Relaxed structures: P63mc MoN(10-10) on R-3m CaCN2(01-12)

2 cells of MoN(10-10) on 3 of CaCN2(01-12), with [0001] along [01-1-1]; the film is strained by −4.1% and −4.6% in the plane and +4.9% along its normal. The learned potential PET-MAD placed the film on the substrate, for up to three pairs of terminations. DFT then relaxed up to 6 Å on each side of the interface, with the rest of the substrate held and the rest of the film rigid, and the same atoms of each slab alone.

The interface (21 C, 21 Ca, 48 Mo and 90 N atoms), relaxed in r2SCAN+rVV10:
180
Lattice="0 5.3789 0 -11.0007 0 0 0 0 48" pbc="T T F"
N -9.166 1.681 6.694
N -5.499 1.681 6.694
N -1.832 1.681 6.694
C -9.165 0.521 7.059
C -5.498 0.521 7.059
C -1.831 0.521 7.059
Ca -10.997 3.148 7.136
Ca -7.33 3.148 7.136
Ca -3.663 3.148 7.136
N -9.164 4.724 7.449
N -5.497 4.724 7.449
N -1.83 4.724 7.449
N -7.334 2.965 9.536
N -3.667 2.965 9.536
N 0 2.965 9.536
C -7.334 1.831 9.997
C -3.667 1.831 9.997
C 0 1.831 9.997
Ca -9.166 4.524 9.956
Ca -5.499 4.524 9.956
Ca -1.832 4.524 9.956
N -7.333 0.696 10.458
N -3.666 0.696 10.458
N 0.001 0.696 10.458
N -9.167 4.2 12.416
N -5.5 4.2 12.416
N -1.833 4.2 12.416
Ca -7.334 0.379 12.9
Ca -3.667 0.379 12.9
Ca 0 0.379 12.9
C -9.167 3.069 12.9
C -5.5 3.069 12.9
C -1.833 3.069 12.9
N -9.167 1.938 13.384
N -5.5 1.938 13.384
N -1.833 1.938 13.384
N -7.334 0.071 15.335
N -3.667 0.071 15.335
N 0 0.071 15.335
Ca -9.167 1.629 15.82
Ca -5.5 1.629 15.82
Ca -1.833 1.629 15.82
C -7.334 4.319 15.82
C -3.667 4.319 15.82
C 0 4.319 15.82
N -7.334 3.188 16.304
N -3.667 3.188 16.304
N 0 3.188 16.304
N -9.167 1.321 18.255
N -5.5 1.321 18.255
N -1.833 1.321 18.255
C -9.167 0.19 18.739
C -5.5 0.19 18.739
C -1.833 0.19 18.739
Ca -7.334 2.879 18.739
Ca -3.667 2.879 18.739
Ca 0 2.879 18.739
N -9.167 4.438 19.223
N -5.5 4.438 19.223
N -1.833 4.438 19.223
N -7.313 2.588 21.14
N -3.657 2.586 21.14
N -10.989 2.508 21.21
C -7.316 1.464 21.632
C -3.653 1.468 21.644
Ca -5.481 4.142 21.637
Ca -9.144 4.124 21.657
Ca -1.824 4.131 21.656
C -10.983 1.419 21.782
N -7.316 0.337 22.119
N -3.647 0.349 22.149
N -10.979 0.324 22.35
N -8.99 3.67 23.988
N -1.949 3.662 23.976
N -5.452 3.775 24.005
Ca -7.238 0.063 24.548
Ca -3.692 0.06 24.581
C -5.483 2.742 24.663
Ca -10.958 4.873 24.712
C -8.695 2.849 24.853
C -2.253 2.858 24.85
N -5.489 1.68 25.292
N -8.405 2.076 25.756
N -2.598 2.114 25.764
N -6.866 4.673 26.66
N -1.296 4.777 26.685
N -9.657 4.869 26.777
N -4.089 4.853 26.771
Mo -5.625 0.827 27.389
Mo -8.1 0.82 27.46
Mo -2.572 0.821 27.493
Mo -0.12 0.788 27.647
Mo -8.294 3.552 27.695
Mo -5.418 3.586 27.75
Mo -2.767 3.562 27.711
Mo -10.914 3.542 27.778
N -4.106 2.076 28.395
N -9.578 2.063 28.474
N -6.849 2.144 28.452
N -1.371 2.167 28.52
N -8.213 4.994 29.213
N -2.721 4.986 29.236
N -5.482 4.999 29.258
N -10.972 4.952 29.367
Mo -9.54 3.541 30.006
Mo -6.873 3.545 29.987
Mo -4.066 3.539 29.983
Mo -1.392 3.552 30.039
Mo -9.555 0.869 30.308
Mo -6.885 0.857 30.322
Mo -4.05 0.867 30.293
Mo -1.378 0.862 30.32
N -10.967 2.291 31.042
N -5.472 2.291 31.039
N -8.211 2.309 31.117
N -2.726 2.309 31.112
N -9.59 4.739 31.84
N -4.095 4.74 31.818
N -6.861 4.785 31.82
N -1.365 4.797 31.847
Mo -10.934 0.822 32.573
Mo -8.271 0.826 32.604
Mo -5.434 0.822 32.573
Mo -2.771 0.826 32.604
Mo -8.182 3.513 32.918
Mo -5.524 3.516 32.885
Mo -2.682 3.513 32.918
Mo -0.024 3.516 32.885
N -6.844 2.043 33.674
N -1.343 2.043 33.674
N -9.619 2.097 33.678
N -4.118 2.097 33.678
N -10.986 5.017 34.397
N -8.24 4.999 34.449
N -5.486 5.017 34.397
N -2.74 4.999 34.449
Mo -9.655 3.569 35.191
Mo -6.826 3.557 35.194
Mo -4.155 3.569 35.191
Mo -1.326 3.557 35.194
Mo -9.652 0.878 35.51
Mo -6.823 0.867 35.508
Mo -4.152 0.878 35.51
Mo -1.323 0.867 35.508
N -8.241 2.306 36.249
N -2.74 2.306 36.249
N -10.987 2.324 36.299
N -5.487 2.324 36.299
N -6.856 4.735 37.02
N -1.355 4.735 37.02
N -9.622 4.774 37.016
N -4.122 4.774 37.016
Mo -8.21 0.816 37.766
Mo -5.518 0.827 37.792
Mo -2.71 0.816 37.766
Mo -0.018 0.827 37.792
Mo -10.955 3.527 38.117
Mo -8.276 3.521 38.091
Mo -5.454 3.527 38.117
Mo -2.776 3.521 38.091
N -9.596 2.042 38.872
N -4.096 2.042 38.872
N -6.882 2.094 38.866
N -1.382 2.094 38.866
N -10.986 5.039 39.602
N -8.237 4.971 39.596
N -5.485 5.039 39.602
N -2.736 4.971 39.596
Mo -9.678 3.611 40.423
Mo -6.795 3.604 40.405
Mo -4.178 3.611 40.423
Mo -1.294 3.604 40.405
Mo -9.503 0.954 40.637
Mo -6.965 0.967 40.607
Mo -4.003 0.954 40.637
Mo -1.465 0.967 40.607
N -10.988 2.206 41.265
N -5.488 2.206 41.265
N -8.235 2.372 41.31
N -2.734 2.372 41.31

The strained slab of P63mc MoN(10-10) alone (48 Mo and 48 N atoms), relaxed in r2SCAN+rVV10:
96
Lattice="0 5.3789 0 -11.0007 0 0 0 0 28" pbc="T T F"
N -6.779 4.681 6.734
N -1.278 4.681 6.735
N -9.524 4.833 6.77
N -4.023 4.833 6.771
Mo -8.031 0.758 7.369
Mo -5.512 0.752 7.411
Mo -2.53 0.758 7.37
Mo -0.012 0.752 7.411
Mo -8.262 3.436 7.56
Mo -2.762 3.437 7.561
Mo -10.803 3.469 7.67
Mo -5.303 3.469 7.67
N -9.514 1.987 8.462
N -4.014 1.988 8.462
N -6.782 2.096 8.454
N -1.281 2.097 8.454
N -10.891 4.954 9.227
N -8.122 5.012 9.198
N -5.391 4.954 9.227
N -2.622 5.012 9.198
Mo -9.452 3.51 9.931
Mo -6.81 3.526 9.942
Mo -3.952 3.51 9.931
Mo -1.309 3.526 9.942
Mo -9.52 0.825 10.269
Mo -6.745 0.834 10.275
Mo -4.019 0.825 10.269
Mo -1.245 0.834 10.274
N -10.879 2.29 10.994
N -8.135 2.266 11.038
N -5.378 2.29 10.994
N -2.635 2.266 11.038
N -9.501 4.699 11.787
N -4 4.699 11.787
N -6.766 4.751 11.779
N -1.265 4.751 11.779
Mo -10.839 0.787 12.519
Mo -8.177 0.791 12.55
Mo -5.339 0.787 12.519
Mo -2.677 0.791 12.55
Mo -10.93 3.481 12.831
Mo -5.43 3.481 12.831
Mo -8.088 3.478 12.863
Mo -2.587 3.478 12.863
N -6.75 2.008 13.62
N -1.249 2.008 13.62
N -9.524 2.062 13.624
N -4.024 2.062 13.624
N -10.892 4.982 14.342
N -5.391 4.982 14.342
N -8.146 4.965 14.395
N -2.646 4.965 14.395
Mo -9.561 3.534 15.137
Mo -6.732 3.522 15.14
Mo -4.061 3.534 15.137
Mo -1.232 3.522 15.14
Mo -9.558 0.843 15.456
Mo -6.729 0.832 15.453
Mo -4.058 0.843 15.456
Mo -1.228 0.832 15.453
N -10.893 2.289 16.245
N -8.146 2.271 16.195
N -5.392 2.289 16.245
N -2.646 2.271 16.195
N -9.528 4.739 16.961
N -6.761 4.7 16.965
N -4.028 4.739 16.961
N -1.261 4.7 16.965
Mo -10.924 0.791 17.738
Mo -8.116 0.78 17.712
Mo -5.424 0.791 17.738
Mo -2.615 0.78 17.712
Mo -8.182 3.486 18.037
Mo -2.682 3.486 18.037
Mo -10.86 3.492 18.063
Mo -5.36 3.492 18.063
N -9.502 2.007 18.817
N -4.002 2.007 18.817
N -6.788 2.059 18.812
N -1.288 2.059 18.812
N -8.142 4.936 19.541
N -2.642 4.936 19.541
N -10.891 5.004 19.548
N -5.391 5.004 19.548
Mo -9.584 3.576 20.369
Mo -6.7 3.569 20.351
Mo -4.083 3.576 20.369
Mo -1.2 3.569 20.351
Mo -9.409 0.919 20.583
Mo -6.871 0.931 20.553
Mo -3.909 0.919 20.583
Mo -1.371 0.931 20.553
N -10.894 2.171 21.211
N -5.393 2.171 21.211
N -8.14 2.337 21.256
N -2.64 2.337 21.256

The interface (21 C, 21 Ca, 48 Mo and 90 N atoms), relaxed in r2SCAN+rVV10:
180
Lattice="0 5.3789 0 -11.0007 0 0 0 0 48" pbc="T T F"
N -9.166 1.681 6.699
N -5.499 1.681 6.699
N -1.832 1.681 6.699
C -9.165 0.521 7.064
C -5.498 0.521 7.064
C -1.831 0.521 7.064
Ca -10.997 3.148 7.141
Ca -7.33 3.148 7.141
Ca -3.663 3.148 7.141
N -9.164 4.724 7.454
N -5.497 4.724 7.454
N -1.83 4.724 7.454
N -7.334 2.965 9.541
N -3.667 2.965 9.541
N 0 2.965 9.541
C -7.334 1.831 10.002
C -3.667 1.831 10.002
C 0 1.831 10.002
Ca -9.166 4.524 9.961
Ca -5.499 4.524 9.961
Ca -1.832 4.524 9.961
N -7.333 0.696 10.463
N -3.666 0.696 10.463
N 0.001 0.696 10.463
N -9.167 4.2 12.421
N -5.5 4.2 12.421
N -1.833 4.2 12.421
Ca -7.334 0.379 12.905
Ca -3.667 0.379 12.905
Ca 0 0.379 12.905
C -9.167 3.069 12.905
C -5.5 3.069 12.905
C -1.833 3.069 12.905
N -9.167 1.938 13.389
N -5.5 1.938 13.389
N -1.833 1.938 13.389
N -7.334 0.071 15.341
N -3.667 0.071 15.341
N 0 0.071 15.341
Ca -9.167 1.629 15.825
Ca -5.5 1.629 15.825
Ca -1.833 1.629 15.825
C -7.334 4.319 15.825
C -3.667 4.319 15.825
C 0 4.319 15.825
N -7.334 3.188 16.309
N -3.667 3.188 16.309
N 0 3.188 16.309
N -9.167 1.321 18.26
N -5.5 1.321 18.26
N -1.833 1.321 18.26
C -9.167 0.19 18.744
C -5.5 0.19 18.744
C -1.833 0.19 18.744
Ca -7.334 2.879 18.744
Ca -3.667 2.879 18.744
Ca 0 2.879 18.744
N -9.167 4.438 19.228
N -5.5 4.438 19.228
N -1.833 4.438 19.228
N -7.35 2.589 21.144
N -0.004 2.583 21.145
N -3.674 2.506 21.215
C -7.347 1.463 21.631
Ca -9.181 4.142 21.643
C -0.009 1.466 21.653
Ca -5.517 4.123 21.66
Ca -1.835 4.128 21.66
C -3.676 1.417 21.788
N -7.344 0.337 22.12
N -0.013 0.348 22.162
N -3.678 0.321 22.354
N -1.704 3.644 23.978
N -5.668 3.674 23.991
N -9.201 3.778 24.012
Ca -7.412 0.07 24.548
Ca -10.966 0.056 24.595
C -9.166 2.742 24.663
Ca -3.691 4.866 24.713
C -5.949 2.846 24.856
C -1.385 2.853 24.858
N -9.152 1.692 25.311
N -6.236 2.072 25.761
N -1.037 2.116 25.776
N -7.765 4.672 26.657
N -2.334 4.783 26.676
N -10.546 4.85 26.78
N -4.98 4.859 26.777
Mo -9.007 0.82 27.392
Mo -6.534 0.817 27.463
Mo -1.065 0.819 27.507
Mo -3.514 0.786 27.646
Mo -6.348 3.545 27.697
Mo -9.21 3.575 27.743
Mo -0.874 3.556 27.716
Mo -3.716 3.539 27.771
N -10.524 2.072 28.392
N -7.788 2.129 28.472
N -5.049 2.058 28.463
N -2.271 2.157 28.541
N -9.139 4.976 29.231
N -6.411 4.997 29.238
N -3.647 4.92 29.345
N -0.906 4.992 29.263
Mo -10.571 3.531 29.977
Mo -7.734 3.539 29.999
Mo -5.098 3.531 29.995
Mo -2.21 3.546 30.052
Mo -7.812 0.845 30.336
Mo -10.495 0.858 30.282
Mo -4.993 0.862 30.299
Mo -2.314 0.851 30.335
N -9.159 2.308 31.068
N -6.406 2.276 31.088
N -3.664 2.31 31.076
N -0.884 2.275 31.084
N -10.534 4.742 31.785
N -5.041 4.743 31.804
N -7.78 4.762 31.861
N -2.275 4.772 31.89
Mo -9.198 0.807 32.587
Mo -6.369 0.818 32.591
Mo -3.697 0.807 32.587
Mo -0.868 0.818 32.591
Mo -9.195 3.497 32.906
Mo -6.365 3.508 32.904
Mo -3.694 3.497 32.906
Mo -0.865 3.508 32.904
N -7.782 2.067 33.649
N -2.282 2.067 33.649
N -10.527 2.048 33.701
N -5.027 2.048 33.701
N -9.16 4.971 34.418
N -6.384 5.024 34.424
N -3.659 4.971 34.418
N -0.884 5.024 34.424
Mo -10.564 3.55 35.21
Mo -5.063 3.55 35.21
Mo -7.726 3.553 35.179
Mo -2.226 3.553 35.179
Mo -10.475 0.863 35.524
Mo -7.816 0.859 35.492
Mo -4.974 0.863 35.524
Mo -2.316 0.859 35.492
N -9.139 2.329 36.275
N -6.403 2.272 36.271
N -3.639 2.329 36.275
N -0.902 2.272 36.271
N -10.519 4.747 37.027
N -7.771 4.74 37
N -5.018 4.747 37.027
N -2.271 4.74 37
Mo -9.127 0.819 37.783
Mo -6.415 0.801 37.781
Mo -3.627 0.819 37.783
Mo -0.915 0.801 37.781
Mo -9.134 3.522 38.112
Mo -6.405 3.513 38.097
Mo -3.634 3.522 38.112
Mo -0.905 3.513 38.097
N -10.533 2.063 38.851
N -7.757 2.062 38.87
N -5.033 2.063 38.851
N -2.256 2.062 38.87
N -6.396 4.947 39.601
N -0.895 4.947 39.601
N -9.14 5.029 39.597
N -3.64 5.029 39.597
Mo -10.449 3.592 40.425
Mo -7.846 3.592 40.434
Mo -4.949 3.592 40.425
Mo -2.346 3.592 40.434
Mo -10.621 0.945 40.598
Mo -7.657 0.942 40.613
Mo -5.121 0.945 40.598
Mo -2.157 0.942 40.613
N -9.146 2.182 41.263
N -3.646 2.182 41.263
N -6.392 2.356 41.298
N -0.892 2.356 41.298

The strained slab of P63mc MoN(10-10) alone (48 Mo and 48 N atoms), relaxed in r2SCAN+rVV10:
96
Lattice="0 5.3789 0 -11.0007 0 0 0 0 28" pbc="T T F"
N -7.842 4.665 6.742
N -2.343 4.665 6.742
N -10.585 4.811 6.779
N -5.084 4.81 6.777
Mo -9.098 0.74 7.374
Mo -6.571 0.729 7.418
Mo -3.599 0.739 7.372
Mo -1.071 0.728 7.418
Mo -9.319 3.41 7.567
Mo -3.818 3.407 7.562
Mo -6.371 3.45 7.675
Mo -0.874 3.449 7.676
N -10.581 1.971 8.463
N -5.08 1.97 8.464
N -7.842 2.073 8.467
N -2.343 2.071 8.467
N -6.46 4.934 9.225
N -0.959 4.934 9.225
N -9.192 5.007 9.216
N -3.692 5.009 9.216
Mo -10.514 3.494 9.928
Mo -5.013 3.494 9.927
Mo -7.88 3.513 9.952
Mo -2.381 3.513 9.951
Mo -10.605 0.815 10.271
Mo -7.802 0.817 10.29
Mo -5.105 0.815 10.271
Mo -2.301 0.818 10.291
N -9.21 2.245 11.037
N -3.71 2.245 11.037
N -6.44 2.284 11.011
N -0.94 2.284 11.011
N -10.57 4.697 11.757
N -7.821 4.722 11.823
N -5.069 4.697 11.757
N -2.321 4.722 11.823
Mo -9.238 0.768 12.54
Mo -6.409 0.78 12.543
Mo -3.738 0.768 12.54
Mo -0.909 0.78 12.543
Mo -9.235 3.459 12.859
Mo -6.406 3.469 12.856
Mo -3.735 3.459 12.859
Mo -0.905 3.469 12.856
N -7.823 2.028 13.601
N -2.322 2.028 13.601
N -10.568 2.01 13.654
N -5.068 2.01 13.654
N -9.2 4.932 14.371
N -3.7 4.932 14.371
N -6.425 4.985 14.377
N -0.924 4.985 14.377
Mo -7.766 3.515 15.132
Mo -2.266 3.515 15.132
Mo -10.604 3.511 15.163
Mo -5.104 3.511 15.163
Mo -7.857 0.821 15.444
Mo -2.357 0.821 15.444
Mo -10.515 0.824 15.477
Mo -5.015 0.824 15.477
N -6.443 2.234 16.224
N -0.943 2.234 16.224
N -9.18 2.29 16.228
N -3.68 2.29 16.228
N -10.559 4.708 16.979
N -7.811 4.702 16.953
N -5.059 4.708 16.979
N -2.311 4.702 16.953
Mo -9.168 0.78 17.736
Mo -6.456 0.762 17.734
Mo -3.667 0.78 17.736
Mo -0.955 0.762 17.734
Mo -6.446 3.474 18.05
Mo -0.945 3.474 18.05
Mo -9.175 3.483 18.064
Mo -3.675 3.483 18.064
N -10.574 2.024 18.803
N -7.797 2.023 18.823
N -5.074 2.024 18.803
N -2.297 2.023 18.823
N -9.181 4.99 19.55
N -3.68 4.99 19.55
N -6.436 4.908 19.554
N -0.936 4.908 19.554
Mo -10.49 3.554 20.378
Mo -7.887 3.553 20.386
Mo -4.989 3.554 20.378
Mo -2.387 3.553 20.386
Mo -10.662 0.906 20.551
Mo -7.698 0.903 20.566
Mo -5.162 0.906 20.551
Mo -2.198 0.903 20.566
N -9.187 2.144 21.215
N -3.686 2.144 21.215
N -6.433 2.317 21.25
N -0.933 2.317 21.25
